Relaxed point defects in Cd7ZnTe8 (F-43m)

Each is one defect in a periodic cell, named by the atoms that it adds and removes. Nearby atoms may have rearranged, and its site needn't be the most stable one. Unless it was free, the lattice is the bulk crystal's, which may come from another functional.

As in place of one Te atom (AsCd28Te31Zn4, charge +1), loosely relaxed in r2SCAN+rVV10:
64
Lattice="0 12.9239 0 -12.9239 0 0 0 0 12.9239" pbc="T T T"
Cd -6.462 6.49 -0.001
Cd -9.685 9.624 0.016
Cd -3.261 9.727 0.017
Cd -9.824 3.357 0.131
Te -4.693 4.931 1.524
Te -11.636 4.998 1.492
Te -1.523 8.132 1.534
Te -1.598 1.58 1.577
Te -8.124 7.989 1.649
Te -11.219 11.347 1.608
Te -4.964 11.371 1.619
Te -8.287 2.258 2.264
Cd -9.683 6.185 3.146
Cd -0.049 3.243 3.244
Cd -3.116 6.541 3.192
Cd -12.769 9.669 3.24
Cd -6.591 9.688 3.225
Cd -3.132 12.873 3.211
Cd -9.831 0.128 3.346
Cd -5.881 3.644 3.633
As -8.37 4.164 4.182
Te -11.167 7.963 4.798
Te -4.956 7.993 4.835
Te -8.098 11.395 4.829
Te -4.688 1.534 4.933
Te -1.623 4.901 4.89
Te -1.531 11.264 4.894
Te -11.637 1.481 5.002
Cd -9.692 3.138 6.203
Cd -9.686 9.722 6.395
Cd -3.247 9.658 6.417
Cd -6.451 0.01 6.476
Cd -3.099 3.208 6.531
Cd -12.847 6.491 6.478
Zn -0.123 12.819 6.553
Zn -6.126 6.783 6.786
Te -8.108 1.64 7.999
Te -11.174 4.798 7.968
Te -4.951 4.831 7.999
Te -8.062 7.997 8.002
Te -11.37 11.331 8.012
Te -1.512 1.54 8.137
Te -1.621 8.064 8.066
Te -4.845 11.291 8.075
Cd -9.683 0.018 9.617
Cd -3.26 0.027 9.711
Cd -12.763 3.249 9.675
Cd -6.584 3.239 9.691
Cd -9.692 6.406 9.715
Cd -3.246 6.429 9.653
Cd -12.916 9.689 9.69
Cd -6.485 9.685 9.675
Te -1.533 4.896 11.27
Te -11.37 8.005 11.344
Te -4.847 8.075 11.294
Te -1.629 11.312 11.31
Te -11.206 1.608 11.354
Te -4.969 1.603 11.376
Te -8.104 4.828 11.393
Te -8.064 11.359 11.366
Zn -6.17 12.612 12.624
Zn -0.121 6.556 12.818
Cd -3.14 3.214 12.857
Cd -12.88 12.902 12.889

As in place of one Te atom (AsCd56Te63Zn8, charge -1), relaxed in r2SCAN+rVV10:
128
Lattice="-12.9239 0 12.9239 0 12.9239 12.9239 -12.9239 12.9239 0" pbc="T T T"
Te -1.618 1.621 1.619
Te -4.845 4.853 1.616
Te -8.073 8.079 1.617
Te -11.305 11.308 1.617
Te -4.845 1.62 4.848
Te -1.623 4.848 4.844
Te -11.303 8.078 4.847
Te -8.079 11.301 4.846
Te -8.005 4.918 4.915
Te -4.914 8.01 4.904
Te -14.473 11.375 4.932
Te -11.386 14.462 4.928
Cd -12.936 6.48 6.478
Zn -6.458 6.469 6.464
Cd -16.156 9.693 6.486
Cd -9.71 9.707 6.498
Cd -19.365 12.908 6.48
Zn -12.927 12.922 6.497
Cd -6.469 12.929 6.458
Cd -16.137 16.138 6.496
Te -4.917 4.911 8.006
Te -8.017 8.01 8.01
Te -11.406 11.352 8.031
Te -14.495 14.448 8.034
Te -8.074 1.619 8.076
Te -11.306 4.852 8.075
Te -14.509 8.106 8.107
Te -1.617 8.078 8.075
Te -17.739 11.344 8.109
Te -4.849 11.308 8.073
Te -8.087 14.536 8.086
Te -11.311 17.765 8.083
Cd -16.153 6.482 9.691
Cd -9.712 6.498 9.709
Cd -19.359 9.694 9.691
Cd -6.49 9.696 9.695
Cd -9.733 12.904 9.692
Cd -19.348 16.137 9.708
Cd -12.935 16.115 9.694
Cd -16.15 19.355 9.694
Cd -13.054 9.834 9.84
Cd -16.007 12.801 9.843
Te -11.304 1.621 11.304
Te -8.079 4.848 11.3
Te -17.739 8.107 11.337
Te -4.847 8.078 11.305
As -14.537 11.31 11.312
Te -1.615 11.31 11.308
Te -11.33 14.517 11.339
Te -8.075 17.773 11.314
Te -14.47 4.932 11.378
Te -11.406 8.03 11.353
Te -20.916 11.378 11.377
Te -8.028 11.377 11.378
Te -17.822 14.447 11.358
Te -4.92 14.476 11.377
Te -14.471 17.822 11.378
Te -11.371 20.93 11.377
Cd -16.016 9.843 12.796
Cd -13.061 12.783 12.785
Cd -12.92 0.004 12.927
Cd -19.366 6.48 12.908
Zn -12.925 6.493 12.928
Cd -9.734 9.69 12.907
Zn -19.364 12.93 12.928
Zn -6.474 12.922 12.92
Cd -16.155 16.116 12.909
Cd -9.705 16.141 12.926
Cd -22.613 16.161 12.948
Cd -19.391 19.382 12.93
Zn -12.928 19.378 12.92
Cd -16.157 22.614 12.945
Te -14.499 8.038 14.442
Te -17.823 11.361 14.444
Te -11.385 4.918 14.47
Te -8.085 8.086 14.537
Te -11.333 11.343 14.514
Te -4.92 11.381 14.473
Te -20.938 14.471 14.474
Te -14.509 14.516 14.516
Te -8.013 14.476 14.474
Te -17.766 17.767 14.537
Te -11.375 17.839 14.47
Te -14.471 20.932 14.476
Cd -16.135 6.499 16.134
Cd -19.348 9.708 16.137
Cd -12.937 9.692 16.114
Cd -16.154 12.909 16.116
Cd -9.705 12.926 16.141
Cd -12.917 16.139 16.139
Cd -22.616 12.947 16.164
Cd -25.821 16.155 16.164
Cd -19.402 16.153 16.153
Cd -6.473 16.154 16.152
Cd -22.619 19.367 16.153
Cd -16.161 19.4 16.162
Cd -9.691 19.369 16.151
Cd -19.369 22.61 16.161
Cd -12.943 22.62 16.165
Cd -16.15 25.824 16.165
Te -11.312 8.085 17.764
Te -8.075 11.316 17.772
Te -14.471 11.378 17.82
Te -17.766 14.537 17.765
Te -11.374 14.475 17.835
Te -20.935 17.839 17.841
Te -14.532 17.772 17.771
Te -17.833 20.94 17.85
Cd -16.151 9.694 19.354
Zn -12.928 12.923 19.374
Cd -22.621 16.149 19.369
Cd -16.16 16.16 19.399
Cd -9.692 16.153 19.368
Cd -25.841 19.379 19.381
Zn -19.387 19.389 19.39
Cd -22.61 22.611 19.398
Te -11.376 11.381 20.928
Te -14.472 14.476 20.931
Te -17.836 17.848 20.937
Te -20.927 20.942 20.94
Cd -16.158 12.944 22.614
Cd -19.372 16.159 22.61
Cd -12.944 16.165 22.619
Cd -22.609 19.398 22.61
Cd -25.823 22.613 22.614
Cd -22.605 25.824 22.618
Cd -16.152 16.164 25.824
Cd -22.605 22.619 25.825

As in place of one Te atom (AsCd56Te63Zn8, atomic moments summing to 0.6 μB), relaxed in r2SCAN+rVV10:
128
Lattice="-12.9239 0 12.9239 0 12.9239 12.9239 -12.9239 12.9239 0" pbc="T T T"
Cd 0 0.002 0
Te -1.619 1.62 1.618
Te -4.847 4.849 1.616
Te -8.077 8.081 1.614
Te -11.308 11.308 1.615
Te -4.847 1.618 4.848
Te -1.623 4.848 4.844
Te -11.308 8.081 4.846
Te -8.081 11.304 4.844
Te -8.01 4.914 4.915
Te -4.916 8.009 4.907
Te -14.478 11.374 4.926
Te -11.389 14.463 4.929
Cd -12.935 6.471 6.476
Zn -6.462 6.462 6.462
Cd -16.161 9.694 6.479
Cd -9.711 9.698 6.5
Cd -19.368 12.905 6.478
Zn -12.937 12.92 6.488
Cd -6.464 12.926 6.461
Cd -16.145 16.14 6.49
Te -4.918 4.912 8.007
Te -8.015 8.01 8.011
Te -11.418 11.361 8.046
Te -14.493 14.455 8.031
Te -8.076 1.618 8.074
Te -11.307 4.849 8.075
Te -14.513 8.108 8.105
Te -1.616 8.078 8.076
Te -17.74 11.345 8.107
Te -4.846 11.309 8.076
Te -8.086 14.54 8.082
Te -11.31 17.767 8.082
Cd -16.153 6.471 9.689
Cd -9.709 6.49 9.703
Cd -19.369 9.696 9.684
Cd -6.485 9.694 9.696
Cd -9.719 12.904 9.697
Cd -19.354 16.138 9.701
Cd -12.939 16.127 9.692
Cd -16.153 19.358 9.693
Cd -13.042 9.807 9.842
Cd -16.016 12.822 9.831
Te -11.305 1.619 11.304
Te -8.08 4.848 11.301
Te -17.747 8.105 11.33
Te -4.846 8.078 11.306
As -14.544 11.326 11.31
Te -1.616 11.309 11.307
Te -11.33 14.521 11.333
Te -8.078 17.773 11.31
Te -14.474 4.927 11.376
Te -11.402 8.026 11.365
Te -20.923 11.376 11.373
Te -8.024 11.375 11.38
Te -17.824 14.449 11.36
Te -4.922 14.473 11.375
Te -14.474 17.826 11.377
Te -11.376 20.928 11.373
Cd -16.016 9.807 12.799
Cd -13.05 12.793 12.789
Cd -19.371 6.47 12.913
Zn -12.928 6.48 12.929
Cd -9.724 9.691 12.913
Zn -19.372 12.925 12.921
Zn -6.471 12.921 12.923
Cd -16.157 16.125 12.906
Cd -9.701 16.141 12.934
Cd -22.617 16.158 12.944
Cd -19.39 19.383 12.928
Zn -12.93 19.38 12.92
Cd -16.156 22.616 12.945
Te -14.492 8.033 14.447
Te -17.809 11.363 14.431
Te -11.383 4.915 14.473
Te -8.082 8.084 14.54
Te -11.333 11.342 14.515
Te -4.92 11.378 14.473
Te -20.935 14.47 14.472
Te -14.514 14.518 14.514
Te -8.014 14.472 14.473
Te -17.766 17.768 14.538
Te -11.38 17.838 14.468
Te -14.474 20.931 14.474
Cd -16.143 6.491 16.137
Cd -19.347 9.698 16.135
Cd -12.935 9.692 16.122
Cd -16.149 12.905 16.127
Cd -9.704 12.923 16.141
Cd -12.915 16.138 16.14
Cd -22.623 12.948 16.158
Cd -6.478 16.148 16.152
Cd -25.826 16.153 16.161
Cd -19.404 16.155 16.153
Cd -22.62 19.368 16.153
Cd -16.161 19.403 16.161
Cd -9.693 19.361 16.151
Cd -19.368 22.611 16.162
Cd -12.948 22.62 16.158
Cd -16.155 25.825 16.16
Te -11.311 8.084 17.764
Te -8.076 11.314 17.771
Te -14.471 11.374 17.825
Te -17.766 14.538 17.763
Te -11.38 14.467 17.83
Te -20.935 17.841 17.84
Te -14.537 17.772 17.769
Te -17.835 20.94 17.849
Cd -16.152 9.691 19.359
Zn -12.928 12.92 19.378
Cd -9.697 16.144 19.362
Cd -22.621 16.152 19.366
Cd -16.157 16.157 19.402
Cd -25.844 19.381 19.381
Zn -19.387 19.39 19.389
Cd -22.612 22.613 19.398
Te -11.376 11.378 20.928
Te -14.472 14.474 20.932
Te -17.837 17.846 20.935
Te -20.93 20.941 20.937
Cd -16.156 12.944 22.617
Cd -19.368 16.158 22.613
Cd -12.945 16.159 22.618
Cd -22.611 19.402 22.61
Cd -25.825 22.614 22.614
Cd -22.61 25.825 22.615
Cd -16.154 16.157 25.823
Cd -22.614 22.617 25.82

Li in place of one Zn atom (Cd28LiTe32Zn3, charge +1), loosely relaxed in r2SCAN+rVV10:
64
Lattice="0 12.9239 0 -12.9239 0 0 0 0 12.9239" pbc="T T T"
Cd -9.698 3.226 0.032
Cd -3.226 9.699 0.043
Zn -0.027 6.462 0.127
Zn -6.462 12.896 0.127
Te -4.769 4.794 1.347
Te -8.129 8.154 1.347
Te -8.014 1.576 1.603
Te -1.582 1.592 1.622
Te -11.348 4.911 1.603
Te -1.62 7.995 1.635
Te -11.332 11.341 1.621
Te -4.929 11.304 1.636
Cd -6.333 3.286 3.067
Cd -3.347 6.357 3.15
Cd -9.637 6.591 3.067
Cd -3.265 0.019 3.209
Cd -0.016 3.267 3.237
Cd -6.567 9.576 3.151
Cd -12.905 9.658 3.209
Cd -9.658 12.908 3.236
Te -7.522 5.402 4.63
Te -4.826 1.69 4.818
Te -1.69 4.836 4.836
Te -5.513 7.41 4.757
Te -11.234 8.098 4.817
Te -8.088 11.234 4.836
Te -1.484 11.44 4.845
Te -11.382 1.541 4.88
Cd -6.45 0.007 6.302
Cd -12.917 6.475 6.302
Zn -12.901 0.023 6.467
Cd -3.183 3.186 6.548
Cd -9.739 9.741 6.547
Cd -9.983 2.941 6.805
Cd -2.847 10.078 6.804
Li -6.58 6.345 7.088
Te -1.508 1.511 8.044
Te -11.413 11.415 8.044
Te -7.962 1.607 8.066
Te -11.317 4.963 8.066
Te -1.602 7.989 8.055
Te -4.935 11.323 8.056
Te -4.776 4.765 8.181
Te -8.159 8.149 8.18
Cd -9.659 0.022 9.669
Cd -12.9 3.265 9.669
Cd -0.003 9.671 9.681
Cd -3.252 12.921 9.681
Cd -6.365 3.189 9.811
Cd -3.195 6.396 9.77
Cd -9.734 6.56 9.81
Cd -6.528 9.729 9.77
Te -11.293 1.63 11.292
Te -8.118 4.806 11.283
Te -4.803 8.12 11.275
Te -1.637 11.287 11.3
Te -4.912 1.428 11.447
Te -1.448 4.922 11.409
Te -11.496 8.012 11.446
Te -8.001 11.474 11.409
Cd -3.103 3.122 12.769
Cd -6.457 6.466 12.791
Cd -9.802 9.82 12.769
Cd -12.922 0.002 12.873

Li in place of one Zn atom (Cd56LiTe64Zn7, charge -1), relaxed in r2SCAN+rVV10:
128
Lattice="-12.9239 0 12.9239 0 12.9239 12.9239 -12.9239 12.9239 0" pbc="T T T"
Cd 0.001 -0.001 -0.001
Te -1.618 1.62 1.618
Te -4.848 4.85 1.608
Te -8.077 8.079 1.611
Te -11.307 11.307 1.617
Te -4.846 1.613 4.845
Te -1.609 4.849 4.847
Te -11.311 8.076 4.848
Te -8.075 11.315 4.848
Te -8.01 4.915 4.913
Te -4.911 8.013 4.91
Te -14.459 11.389 4.918
Te -11.391 14.457 4.916
Zn -6.461 6.466 6.46
Cd -9.697 9.698 6.478
Zn -12.925 12.925 6.466
Cd -16.148 16.149 6.477
Te -4.914 4.915 8.008
Te -8.012 8.013 8.012
Te -11.377 11.383 8.013
Te -14.469 14.474 8.016
Te -8.077 1.613 8.076
Te -11.313 4.849 8.074
Te -14.552 8.089 8.082
Te -1.611 8.078 8.076
Te -17.762 11.298 8.08
Te -4.848 11.316 8.074
Te -8.082 14.562 8.082
Te -11.289 17.768 8.08
Cd -9.697 6.478 9.698
Cd -12.911 9.687 9.683
Cd -6.477 9.698 9.697
Cd -16.159 12.93 9.682
Cd -9.68 12.919 9.681
Cd -19.365 16.148 9.698
Cd -12.925 16.164 9.682
Cd -16.148 19.365 9.696
Te -11.304 1.62 11.302
Te -8.074 4.849 11.313
Te -17.765 8.086 11.291
Te -4.847 8.076 11.311
Te -14.537 11.31 11.306
Te -1.618 11.306 11.306
Te -11.306 14.542 11.305
Te -8.083 17.769 11.291
Te -14.456 4.92 11.391
Te -11.376 8.021 11.376
Te -20.929 11.391 11.391
Te -8.015 11.382 11.376
Te -17.827 14.469 11.375
Te -4.917 14.455 11.393
Te -14.467 17.832 11.376
Te -11.397 20.932 11.396
Zn -12.923 6.471 12.921
Cd -16.161 9.685 12.928
Cd -9.682 9.686 12.913
Zn -19.379 12.925 12.921
Cd -12.921 12.923 12.92
Zn -6.468 12.923 12.926
Cd -22.615 16.154 12.947
Cd -16.158 16.16 12.912
Cd -9.684 16.164 12.928
Zn -12.93 19.381 12.929
Cd -16.154 22.615 12.948
Cd -19.384 19.384 12.951
Te -11.392 4.919 14.453
Te -14.471 8.018 14.468
Te -11.308 11.31 14.536
Te -17.832 11.38 14.466
Te -4.918 11.388 14.457
Te -20.931 14.456 14.457
Te -14.537 14.539 14.537
Te -8.017 14.473 14.468
Te -17.76 17.764 14.55
Te -11.379 17.833 14.467
Te -14.464 20.931 14.464
Te -8.081 8.087 14.551
Cd -16.148 6.478 16.148
Cd -19.366 9.698 16.149
Cd -6.477 16.15 16.147
Cd -9.697 19.366 16.148
Cd -12.929 9.684 16.159
Cd -22.617 12.947 16.155
Cd -16.159 12.912 16.16
Cd -9.683 12.93 16.158
Cd -25.819 16.153 16.153
Cd -19.438 16.153 16.153
Cd -12.913 16.16 16.16
Cd -22.608 19.322 16.153
Cd -16.164 19.442 16.166
Cd -19.319 22.605 16.162
Cd -12.948 22.615 16.155
Cd -16.153 25.819 16.153
Te -11.292 8.082 17.76
Te -8.081 11.296 17.76
Te -14.467 11.378 17.831
Te -11.376 14.469 17.827
Te -17.761 14.552 17.763
Te -20.962 17.799 17.8
Te -14.55 17.764 17.763
Te -17.809 20.957 17.811
Cd -22.611 16.159 19.319
Cd -16.162 22.607 19.32
Cd -16.148 9.698 19.367
Zn -12.921 12.924 19.379
Cd -19.386 12.952 19.387
Cd -9.698 16.148 19.365
Cd -16.154 16.155 19.443
Cd -25.82 19.385 19.385
Li -19.398 19.382 19.406
Cd -12.951 19.385 19.386
Cd -22.611 22.611 19.437
Cd -19.386 25.821 19.384
Te -11.391 11.389 20.927
Te -14.457 14.455 20.931
Te -17.8 17.8 20.968
Te -20.977 20.971 20.976
Cd -16.155 12.947 22.618
Cd -19.321 16.158 22.616
Cd -12.948 16.154 22.615
Cd -16.154 19.329 22.611
Cd -22.618 19.448 22.618
Cd -25.821 22.616 22.616
Cd -19.442 22.616 22.61
Cd -22.616 25.819 22.614
Cd -16.153 16.154 25.82
Cd -19.385 19.387 25.82
Cd -22.617 22.616 25.822

Ag in place of one Cd atom (AgCd27Te32Zn4, charge +1), loosely relaxed in r2SCAN+rVV10:
64
Lattice="0 12.9239 0 -12.9239 0 0 0 0 12.9239" pbc="T T T"
Cd -9.706 9.728 0.007
Cd -3.235 9.681 0.025
Cd -9.553 3.09 0.116
Te -7.718 1.49 1.471
Te -1.729 1.52 1.539
Te -4.818 4.891 1.572
Te -8.169 8.019 1.614
Te -1.55 8.031 1.61
Te -4.952 11.281 1.551
Te -11.289 11.377 1.615
Te -11.098 4.216 2.246
Cd -9.521 0.09 3.055
Cd -6.336 3.235 3.226
Cd -12.813 9.7 3.223
Cd -6.564 9.681 3.225
Cd -3.31 12.888 3.188
Ag -0.596 3.184 3.279
Cd -3.287 6.494 3.275
Cd -9.551 6.344 3.373
Te -11.029 2.197 4.265
Te -11.302 7.999 4.832
Te -8.161 11.348 4.843
Te -1.556 11.35 4.845
Te -4.837 1.566 4.894
Te -1.73 4.922 4.944
Te -4.944 8.091 4.912
Te -7.718 4.989 4.972
Cd -9.521 3.406 6.373
Cd -9.717 9.651 6.431
Cd -3.238 9.713 6.427
Cd -3.312 3.271 6.498
Cd -0.047 6.489 6.484
Cd -6.499 12.907 6.476
Zn -6.346 6.571 6.571
Zn -0.415 12.573 6.814
Te -8.16 1.617 8.036
Te -1.558 1.616 8.038
Te -11.289 4.848 8.01
Te -8.028 8.038 8.03
Te -11.356 11.386 7.999
Te -4.952 4.911 8.104
Te -1.65 8.102 8.096
Te -4.848 11.313 8.072
Cd -9.717 0.03 9.734
Cd -3.239 0.033 9.675
Cd -12.814 3.239 9.686
Cd -6.564 3.236 9.704
Cd -3.236 6.438 9.704
Cd -9.705 6.457 9.657
Cd -12.918 9.719 9.666
Cd -6.464 9.698 9.688
Te -4.945 1.55 11.296
Te -4.85 8.074 11.312
Te -1.65 11.289 11.285
Te -8.03 11.354 11.349
Te -11.302 1.629 11.386
Te -8.168 4.848 11.365
Te -1.552 4.851 11.354
Te -11.369 8.035 11.351
Zn -0.417 6.845 12.54
Zn -6.347 12.813 12.815
Cd -3.289 3.187 12.892
Cd -6.486 6.478 12.908
Cd -0.047 12.902 12.897

Ag in place of one Cd atom (AgCd55Te64Zn8, charge -1), relaxed in r2SCAN+rVV10:
128
Lattice="-12.9239 0 12.9239 0 12.9239 12.9239 -12.9239 12.9239 0" pbc="T T T"
Cd -0.04 0.028 0.025
Cd -6.449 6.452 0.008
Te -4.831 4.85 1.614
Te -8.078 8.078 1.612
Te -11.307 11.315 1.607
Te -1.575 1.658 1.655
Cd -3.197 0.01 3.186
Cd -6.457 3.23 3.23
Cd -12.944 9.711 3.231
Cd -3.208 6.456 3.28
Cd -9.728 12.964 3.265
Te -4.828 1.616 4.846
Te -1.577 4.81 4.806
Te -11.311 8.083 4.844
Te -8.08 11.306 4.837
Te -8.007 4.914 4.914
Te -4.93 8.016 4.921
Te -14.471 11.389 4.919
Te -11.414 14.491 4.893
Cd -3.197 3.275 6.448
Cd -0.041 6.437 6.434
Zn -12.886 12.946 6.442
Cd -9.729 16.118 6.417
Cd -6.446 0.009 6.452
Cd -12.926 6.467 6.467
Zn -6.467 6.464 6.47
Cd -9.693 9.698 6.481
Cd -6.476 12.924 6.462
Te -4.922 4.912 8.009
Te -8.021 8.009 8.014
Te -11.382 11.37 8.016
Te -14.474 14.47 7.999
Te -8.076 1.614 8.076
Te -11.311 4.846 8.08
Te -14.546 8.083 8.081
Te -1.614 8.085 8.084
Te -17.769 11.309 8.077
Te -4.85 11.311 8.075
Te -8.081 14.55 8.082
Te -11.308 17.778 8.07
Cd -12.944 3.231 9.711
Cd -9.698 6.48 9.704
Cd -12.898 9.687 9.697
Cd -6.483 9.692 9.693
Cd -16.143 12.948 9.679
Cd -9.693 12.901 9.686
Cd -19.365 16.154 9.691
Cd -12.944 16.154 9.674
Cd -16.158 19.367 9.685
Te -11.303 1.611 11.31
Te -8.076 4.839 11.303
Te -17.769 8.08 11.305
Te -4.847 8.078 11.307
Te -14.545 11.306 11.304
Te -1.612 11.304 11.303
Te -11.311 14.542 11.303
Te -8.076 17.775 11.308
Te -14.474 4.917 11.388
Te -11.387 8.007 11.379
Te -20.933 11.375 11.374
Te -8.017 11.375 11.38
Te -17.843 14.46 11.369
Te -4.925 14.468 11.373
Te -14.474 17.837 11.376
Te -11.375 20.934 11.375
Cd -6.472 6.462 12.924
Cd -16.145 9.681 12.948
Cd -9.697 9.68 12.902
Zn -19.398 12.93 12.929
Cd -12.926 12.918 12.918
Zn -6.465 12.919 12.924
Cd -3.206 16.106 12.93
Cd -16.166 16.151 12.899
Cd -9.69 16.152 12.937
Zn -12.929 19.391 12.921
Cd -16.158 22.623 12.94
Cd -9.725 3.267 12.964
Zn -12.893 6.434 12.955
Te -11.408 4.892 14.492
Te -14.478 8.001 14.472
Te -8.078 8.083 14.548
Te -11.311 11.306 14.54
Te -17.843 11.373 14.464
Te -4.921 11.377 14.475
Te -20.955 14.468 14.467
Te -14.545 14.54 14.539
Te -8.009 14.474 14.475
Te -17.779 17.767 14.543
Te -11.379 17.842 14.468
Te -14.476 20.937 14.475
Cd -9.725 6.418 16.117
Cd -19.368 9.691 16.156
Cd -12.944 9.674 16.153
Cd -16.164 12.9 16.154
Cd -9.69 12.936 16.154
Ag -25.787 16.153 16.156
Cd -19.435 16.154 16.154
Cd -12.906 16.154 16.154
Cd -16.166 19.408 16.158
Cd -9.69 19.369 16.156
Cd -19.366 22.616 16.153
Te -11.304 8.076 17.774
Te -8.075 11.311 17.773
Te -14.473 11.376 17.838
Te -17.779 14.544 17.765
Te -11.377 14.472 17.838
Te -20.952 17.845 17.844
Te -14.544 17.772 17.771
Te -17.843 20.942 17.85
Cd -16.158 9.687 19.37
Zn -12.929 12.924 19.389
Cd -16.164 16.154 19.407
Cd -9.69 16.155 19.37
Zn -19.399 19.382 19.382
Cd -22.62 22.611 19.396
Cd -16.143 22.629 19.358
Te -11.376 11.379 20.931
Te -14.476 14.475 20.937
Te -17.844 17.846 20.937
Te -20.936 20.938 20.937
Cd -16.158 12.938 22.622
Cd -19.367 16.15 22.618
Cd -22.622 19.396 22.61
Cd -16.145 19.357 22.627
Cd -25.829 22.617 22.616
Cd -19.399 22.617 22.615
Cd -22.62 25.833 22.621
Cd -22.622 22.622 25.833

Ag in place of one Cd atom (AgCd55Te64Zn8, atomic moments summing to 0.7 μB), relaxed in r2SCAN+rVV10:
128
Lattice="-12.9239 0 12.9239 0 12.9239 12.9239 -12.9239 12.9239 0" pbc="T T T"
Cd -0.03 0.023 0.03
Cd -3.205 3.198 0.005
Cd -6.455 6.456 0
Te -4.838 4.851 1.612
Te -8.077 8.08 1.614
Te -11.306 11.318 1.614
Te -1.579 1.666 1.66
Cd -3.211 6.463 3.255
Cd -9.721 12.964 3.264
Te -4.836 1.617 4.84
Te -1.565 4.82 4.799
Te -11.308 8.084 4.844
Te -8.076 11.311 4.844
Te -8.008 4.917 4.913
Te -4.912 8.014 4.921
Te -14.475 11.389 4.918
Te -11.419 14.496 4.906
Cd -3.199 3.249 6.449
Cd -0.016 6.44 6.437
Zn -12.893 12.931 6.45
Cd -9.717 16.122 6.418
Cd -12.927 6.468 6.464
Zn -6.465 6.467 6.463
Cd -9.694 9.699 6.482
Cd -19.377 12.923 6.457
Cd -6.465 12.928 6.467
Te -4.907 4.918 8.001
Te -8.012 8.015 8.014
Te -11.38 11.37 8.022
Te -14.467 14.47 8
Te -8.078 1.618 8.077
Te -11.31 4.849 8.078
Te -14.544 8.084 8.083
Te -1.611 8.08 8.074
Te -17.768 11.309 8.078
Te -4.842 11.315 8.082
Te -8.078 14.551 8.082
Te -11.305 17.773 8.069
Cd -9.699 6.485 9.697
Cd -12.899 9.685 9.7
Cd -6.479 9.699 9.694
Cd -16.145 12.944 9.683
Cd -9.689 12.905 9.687
Cd -19.364 16.152 9.693
Cd -12.938 16.153 9.679
Cd -16.147 19.369 9.693
Te -11.31 1.618 11.315
Te -8.084 4.847 11.313
Te -17.769 8.082 11.304
Te -4.842 8.084 11.305
Te -14.541 11.31 11.306
Te -1.609 11.311 11.306
Te -11.306 14.543 11.303
Te -8.077 17.774 11.306
Te -14.476 4.917 11.387
Te -11.378 8.008 11.385
Te -20.934 11.378 11.376
Te -8.01 11.382 11.379
Te -17.837 14.47 11.373
Te -4.917 14.479 11.379
Te -14.466 17.838 11.376
Te -11.373 20.934 11.373
Zn -12.906 6.445 12.943
Cd -6.46 6.466 12.926
Cd -16.147 9.686 12.943
Cd -9.692 9.692 12.902
Zn -19.393 12.93 12.929
Cd -12.922 12.923 12.918
Zn -6.458 12.929 12.923
Cd -16.155 16.154 12.903
Cd -9.69 16.155 12.937
Zn -12.924 19.392 12.923
Cd -16.15 22.626 12.944
Cd -9.726 3.256 12.974
Te -11.428 4.91 14.508
Te -14.474 8.007 14.472
Te -8.078 8.083 14.542
Te -11.308 11.311 14.538
Te -17.838 11.378 14.468
Te -4.92 11.38 14.472
Te -20.948 14.474 14.474
Te -14.539 14.541 14.539
Te -8.009 14.476 14.471
Te -17.77 17.772 14.542
Te -11.377 17.842 14.468
Te -14.472 20.938 14.475
Cd -9.713 6.423 16.128
Cd -3.202 12.924 16.118
Cd -6.469 16.157 16.149
Cd -19.365 9.692 16.154
Cd -12.94 9.685 16.152
Cd -16.156 12.905 16.155
Cd -9.69 12.942 16.152
Ag -25.787 16.148 16.161
Cd -19.417 16.157 16.157
Cd -12.903 16.156 16.154
Cd -16.158 19.41 16.159
Cd -9.693 19.369 16.153
Cd -19.364 22.617 16.154
Cd -12.944 22.63 16.157
Te -11.303 8.079 17.77
Te -8.078 11.311 17.77
Te -14.468 11.38 17.837
Te -17.772 14.545 17.769
Te -11.375 14.474 17.838
Te -20.946 17.843 17.842
Te -14.54 17.773 17.77
Te -17.843 20.941 17.844
Cd -16.151 9.697 19.37
Zn -12.926 12.929 19.388
Cd -16.159 16.157 19.407
Cd -9.694 16.157 19.365
Zn -19.394 19.383 19.382
Cd -22.617 22.612 19.401
Cd -16.147 22.62 19.361
Te -11.377 11.381 20.93
Te -14.474 14.476 20.936
Te -17.842 17.845 20.936
Te -20.936 20.936 20.934
Cd -16.154 12.947 22.628
Cd -19.363 16.152 22.618
Cd -12.946 16.158 22.626
Cd -22.619 19.396 22.609
Cd -16.148 19.36 22.622
Cd -25.825 22.616 22.617
Cd -19.403 22.613 22.614
Cd -22.62 25.828 22.621
Cd -22.621 22.618 25.831

Cu in place of one Cd atom (Cd27CuTe32Zn4, charge -1), relaxed in r2SCAN+rVV10:
64
Lattice="0 12.9239 0 -12.9239 0 0 0 0 12.9239" pbc="T T T"
Zn -6.463 0.01 0.021
Cd -3.175 3.186 0.035
Cd -6.462 6.46 0.005
Cd -3.215 9.697 0.025
Cd -0.041 0.063 0.056
Cd -9.753 3.279 0.071
Zn -12.891 6.394 0.059
Te -8.029 1.55 1.55
Te -4.832 4.846 1.617
Te -1.55 7.993 1.553
Te -8.092 8.068 1.631
Te -11.308 11.318 1.617
Te -4.893 11.394 1.56
Te -1.481 1.753 1.736
Te -11.511 4.773 1.681
Cd -3.154 0.057 3.177
Cu -12.898 3.228 3.23
Cd -6.471 3.229 3.225
Cd -9.748 6.377 3.174
Cd -6.427 9.695 3.224
Cd -0.008 9.689 3.227
Cd -9.746 0.076 3.27
Cd -3.165 6.416 3.279
Te -1.48 4.719 4.714
Te -4.828 1.615 4.843
Te -11.502 1.669 4.783
Te -11.304 8.057 4.844
Te -8.084 11.316 4.831
Te -8.022 4.91 4.908
Te -4.903 7.988 4.909
Te -1.54 11.392 4.904
Zn -12.887 0.07 6.403
Cd -9.755 3.198 6.371
Cd -3.168 3.29 6.405
Cd -0.047 6.41 6.402
Zn -6.463 6.451 6.448
Cd -3.217 9.701 6.421
Cd -6.46 0.013 6.451
Cd -9.696 9.694 6.461
Te -1.551 1.559 7.992
Te -4.898 4.907 7.991
Te -8.008 8.005 8.004
Te -11.381 11.396 7.985
Te -8.092 1.636 8.059
Te -11.307 4.85 8.067
Te -1.604 8.075 8.066
Te -4.838 11.312 8.073
Cd -3.216 0.035 9.689
Cd -6.434 3.236 9.685
Cd -0.009 3.233 9.687
Cd -3.216 6.443 9.687
Cd -9.694 6.48 9.693
Cd -12.888 9.701 9.687
Cd -6.473 9.697 9.687
Cd -9.689 12.917 9.684
Te -11.306 1.611 11.317
Te -8.091 4.831 11.32
Te -4.842 8.076 11.312
Te -1.601 11.319 11.317
Te -4.911 1.549 11.393
Te -1.55 4.906 11.384
Te -11.394 7.983 11.4
Te -8.006 11.38 11.381
Cd -9.698 9.692 12.905
